Relaxed structures: R-3m Bi2Te2Se(0001) on I41/a BaMoO4(101)

5 cells of Bi2Te2Se(0001) on 2 of BaMoO4(101), with [10-10] along [11-1]; the film is strained by +0.9% and −4.8% in the plane and +3.3% along its normal. The learned potential PET-MAD placed the film on the substrate, for up to three pairs of terminations. DFT then relaxed up to 6 Å on each side of the interface, with the rest of the substrate held and the rest of the film rigid, and the same atoms of each slab alone.

The interface (16 Ba, 30 Bi, 16 Mo, 64 O, 15 Se and 30 Te atoms), relaxed in r2SCAN+rVV10:
171
Lattice="-2.7941 6.9035 0 -8.3823 -6.9035 0 0 0 64" pbc="T T F"
O -6.643 -0.126 6.718
O -1.054 -0.126 6.718
Ba -8.302 1.938 6.842
Ba -2.713 1.938 6.842
O -4.992 -2.453 7.017
O -2.198 4.451 7.017
O -7.763 -3.674 7.588
O -4.969 3.23 7.588
Mo -5.535 -0.971 7.791
Mo -2.741 5.932 7.791
O -9.715 0.104 8.052
O -4.127 0.104 8.052
O -6.934 1.824 9.04
O -1.345 1.824 9.04
Mo -8.382 -3.924 9.208
Mo -5.588 2.98 9.208
O -6.283 -1.331 9.368
O -3.488 5.572 9.368
O -9.041 -2.472 9.983
O -3.452 -2.472 9.983
O -7.056 -4.539 10.216
O -4.262 2.365 10.216
Ba -8.377 0.085 10.481
Ba -2.789 0.085 10.481
Ba -5.588 -2.768 11.753
Ba -2.794 4.136 11.753
O -6.887 1.877 11.996
O -1.299 1.877 11.996
O -10.484 -0.184 12.245
O -4.896 -0.184 12.245
O -7.69 -1.255 12.719
O -2.102 -1.255 12.719
Mo -8.382 -5.654 13.031
Mo -5.588 1.249 13.031
O -7.084 -4.467 13.262
O -4.29 2.437 13.262
O -9.681 -2.825 14.077
O -4.093 -2.825 14.077
Mo -8.382 -1.637 14.308
Mo -2.794 -1.637 14.308
O -6.28 0.867 14.62
O -0.692 0.867 14.62
O -9.074 -0.204 15.094
O -3.486 -0.204 15.094
O -7.084 -2.265 15.343
O -4.29 4.639 15.343
Ba -5.588 -4.524 15.586
Ba -2.794 2.38 15.586
Ba -5.588 -0.506 16.863
Ba -2.794 6.397 16.863
O -9.681 -2.765 17.106
O -4.093 -2.765 17.106
O -7.69 -4.826 17.355
O -4.896 2.078 17.355
O -7.69 1.007 17.829
O -2.102 1.007 17.829
Mo -8.382 -3.393 18.141
Mo -5.588 3.511 18.141
O -7.084 -2.205 18.372
O -4.29 4.699 18.372
O -9.681 -0.563 19.187
O -4.093 -0.563 19.187
Mo -8.382 0.625 19.419
Mo -2.794 0.625 19.419
O -9.074 -3.775 19.73
O -6.28 3.129 19.73
O -6.28 -4.846 20.204
O -3.486 2.058 20.204
O -7.084 -0.003 20.453
O -1.496 -0.003 20.453
Ba -5.588 -2.262 20.696
Ba -2.794 4.642 20.696
Ba -8.383 -5.108 21.962
Ba -5.588 1.786 21.959
O -9.745 -0.501 22.25
O -4.172 -0.528 22.288
O -7.698 -2.543 22.474
O -4.911 4.345 22.456
O -2.069 3.215 23.026
O -4.854 -3.677 23.128
Mo -8.398 -1.105 23.241
Mo -2.798 -1.123 23.244
O -7.088 0.089 23.409
O -1.497 0.082 23.38
O -4.22 1.758 24.328
O -7.025 -5.133 24.382
Mo -2.829 2.85 24.595
Mo -5.612 -4.082 24.688
O -9.001 -1.391 24.859
O -3.355 -1.393 24.884
O -3.412 4.325 25.347
O -6.14 -2.624 25.518
Ba -5.604 -0.086 25.541
Ba -0.09 -0.063 25.554
O -1.718 2.049 25.702
O -7.302 1.964 25.768
Te -6.848 3.507 28.511
Te -7.965 -4.76 28.606
Te -7.461 -0.667 28.635
Te -3.468 0.748 28.595
Te -2.938 4.839 28.644
Bi -5.901 1.252 30.343
Bi -6.385 -2.91 30.373
Bi -2.576 -1.565 30.356
Bi -9.854 -0.128 30.419
Bi -1.945 2.608 30.439
Se -8.835 -2.407 32.272
Se -4.936 -1.008 32.272
Se -1.019 0.36 32.289
Se -8.266 1.746 32.276
Se -4.368 3.119 32.274
Bi -7.869 -4.651 34.161
Bi -7.31 -0.509 34.161
Bi -3.399 0.872 34.161
Bi -6.751 3.634 34.161
Bi -2.84 5.014 34.161
Te -6.355 -2.772 35.96
Te -2.443 -1.391 35.96
Te -9.708 -0.01 35.96
Te -5.796 1.37 35.96
Te -1.884 2.751 35.96
Te -8.848 -2.423 39.236
Te -4.937 -1.042 39.236
Te -1.025 0.338 39.236
Te -8.29 1.719 39.236
Te -4.378 3.1 39.236
Bi -7.895 -4.687 41.035
Bi -7.336 -0.545 41.035
Bi -3.424 0.836 41.035
Bi -6.777 3.597 41.035
Bi -2.865 4.978 41.035
Se -6.39 -2.827 42.924
Se -2.478 -1.446 42.924
Se -9.743 -0.066 42.924
Se -5.831 1.315 42.924
Se -1.919 2.696 42.924
Bi -8.801 -2.349 44.813
Bi -4.889 -0.969 44.813
Bi -0.977 0.412 44.813
Bi -8.242 1.793 44.813
Bi -4.33 3.173 44.813
Te -7.845 -4.613 46.612
Te -3.933 -3.232 46.612
Te -7.286 -0.471 46.612
Te -3.374 0.91 46.612
Te -2.816 5.052 46.612
Te -6.427 -2.883 49.888
Te -2.515 -1.503 49.888
Te -9.78 -0.122 49.888
Te -5.868 1.259 49.888
Te -1.956 2.64 49.888
Bi -8.826 -2.386 51.687
Bi -4.915 -1.005 51.687
Bi -1.003 0.375 51.687
Bi -8.268 1.756 51.687
Bi -4.356 3.137 51.687
Se -7.863 -4.634 53.562
Se -3.952 -3.254 53.562
Se -7.305 -0.492 53.562
Se -3.393 0.889 53.562
Se -2.834 5.031 53.562
Bi -6.343 -2.744 55.451
Bi -2.432 -1.363 55.451
Bi -9.696 0.018 55.451
Bi -5.785 1.398 55.451
Bi -1.873 2.779 55.451
Te -8.737 -2.236 57.248
Te -4.826 -0.855 57.248
Te -0.914 0.525 57.248
Te -8.179 1.906 57.248
Te -4.267 3.287 57.248

The strained slab of R-3m Bi2Te2Se(0001) alone (30 Bi, 15 Se and 30 Te atoms), relaxed in r2SCAN+rVV10:
75
Lattice="-2.7941 6.9035 0 -8.3823 -6.9035 0 0 0 43.2" pbc="T T F"
Te -7.969 -4.785 7.28
Te -7.41 -0.643 7.28
Te -3.499 0.738 7.28
Te -6.852 3.499 7.28
Te -2.94 4.88 7.28
Bi -6.447 -2.905 9.063
Bi -2.535 -1.525 9.063
Bi -9.8 -0.144 9.063
Bi -5.888 1.237 9.063
Bi -1.977 2.618 9.063
Se -8.841 -2.396 10.951
Se -4.929 -1.015 10.952
Se -1.017 0.365 10.951
Se -8.282 1.746 10.952
Se -4.37 3.127 10.951
Bi -7.874 -4.644 12.835
Bi -3.962 -3.263 12.835
Bi -7.315 -0.502 12.835
Bi -3.403 0.879 12.835
Bi -2.844 5.021 12.835
Te -6.359 -2.765 14.634
Te -2.448 -1.384 14.634
Te -9.712 -0.004 14.634
Te -5.801 1.377 14.634
Te -1.889 2.758 14.634
Te -8.853 -2.416 17.91
Te -4.941 -1.036 17.91
Te -1.03 0.345 17.91
Te -8.294 1.726 17.91
Te -4.382 3.107 17.91
Bi -7.899 -4.68 19.709
Bi -7.341 -0.538 19.709
Bi -3.429 0.842 19.709
Bi -6.782 3.604 19.709
Bi -2.87 4.985 19.709
Se -6.395 -2.82 21.598
Se -2.483 -1.44 21.598
Se -9.748 -0.059 21.598
Se -5.836 1.322 21.598
Se -1.924 2.702 21.598
Bi -8.805 -2.343 23.487
Bi -4.893 -0.962 23.487
Bi -0.982 0.419 23.487
Bi -8.246 1.799 23.487
Bi -4.335 3.18 23.487
Te -7.85 -4.606 25.286
Te -3.938 -3.225 25.286
Te -7.291 -0.464 25.286
Te -3.379 0.917 25.286
Te -2.82 5.059 25.286
Te -6.431 -2.876 28.562
Te -2.52 -1.496 28.562
Te -9.784 -0.115 28.562
Te -5.873 1.266 28.562
Te -1.961 2.646 28.562
Bi -8.831 -2.379 30.361
Bi -4.919 -0.999 30.361
Bi -1.007 0.382 30.361
Bi -8.272 1.763 30.361
Bi -4.36 3.143 30.361
Se -7.868 -4.628 32.236
Se -3.956 -3.247 32.236
Se -7.309 -0.485 32.236
Se -3.397 0.895 32.236
Se -2.838 5.037 32.236
Bi -6.348 -2.737 34.125
Bi -2.436 -1.356 34.125
Bi -9.701 0.024 34.125
Bi -5.789 1.405 34.125
Bi -1.877 2.786 34.125
Te -8.742 -2.229 35.922
Te -4.83 -0.848 35.922
Te -0.919 0.532 35.922
Te -8.183 1.913 35.922
Te -4.271 3.294 35.922
